Relaxed crystal structures

Sr3Sc2O5Se (P4/mmm), relaxed in r2SCAN:
{"group": "P4/mmm", "cell": {"a": 4.088, "c": 10.919}, "sites": [["Sr", "1a", 0, 0, 0], ["Sr", "2g", 0, 0, 0.3408], ["Sc", "2h", 0.5, 0.5, 0.1806], ["O", "1c", 0.5, 0.5, 0], ["O", "4i", 0, 0.5, 0.2038], ["Se", "1d", 0.5, 0.5, 0.5]]}

Sr3Al2O6 (R32), relaxed in r2SCAN:
{"group": "R32", "cell": {"a": 11.232, "c": 27.764}, "sites": [["Sr", "3a", 0, 0, 0], ["Sr", "3b", 0, 0, 0.5], ["Sr", "6c", 0, 0, 0.1227], ["Sr", "6c", 0, 0, 0.3753], ["Sr", "9d", 0.5119, 0, 0], ["Sr", "9e", 0.4905, 0, 0.5], ["Sr", "18f", 0.005, 0.4968, 0.2492], ["Al", "18f", 0.027, 0.5115, 0.3858], ["Al", "18f", 0.0291, 0.5181, 0.8864], ["O", "18f", 0.0188, 0.2565, 0.2604], ["O", "18f", 0.0191, 0.7475, 0.7597], ["O", "18f", 0.0702, 0.1846, 0.9375], ["O", "18f", 0.0877, 0.8562, 0.6629], ["O", "18f", 0.0887, 0.9042, 0.437], ["O", "18f", 0.0903, 0.2292, 0.1635]]}

Sr2TmBiO6 (P21/c), relaxed in r2SCAN:
{"group": "P2_1/c", "cell": {"a": 5.864, "b": 5.958, "c": 10.185, "beta": 125.05}, "sites": [["Sr", "4e", 0.2599, 0.0405, 0.75], ["Tm", "2a", 0, 0, 0], ["Bi", "2d", 0.5, 0, 0.5], ["O", "4e", 0.1695, 0.0277, 0.256], ["O", "4e", 0.2591, 0.7038, 0.0451], ["O", "4e", 0.3456, 0.2143, 0.0467]]}
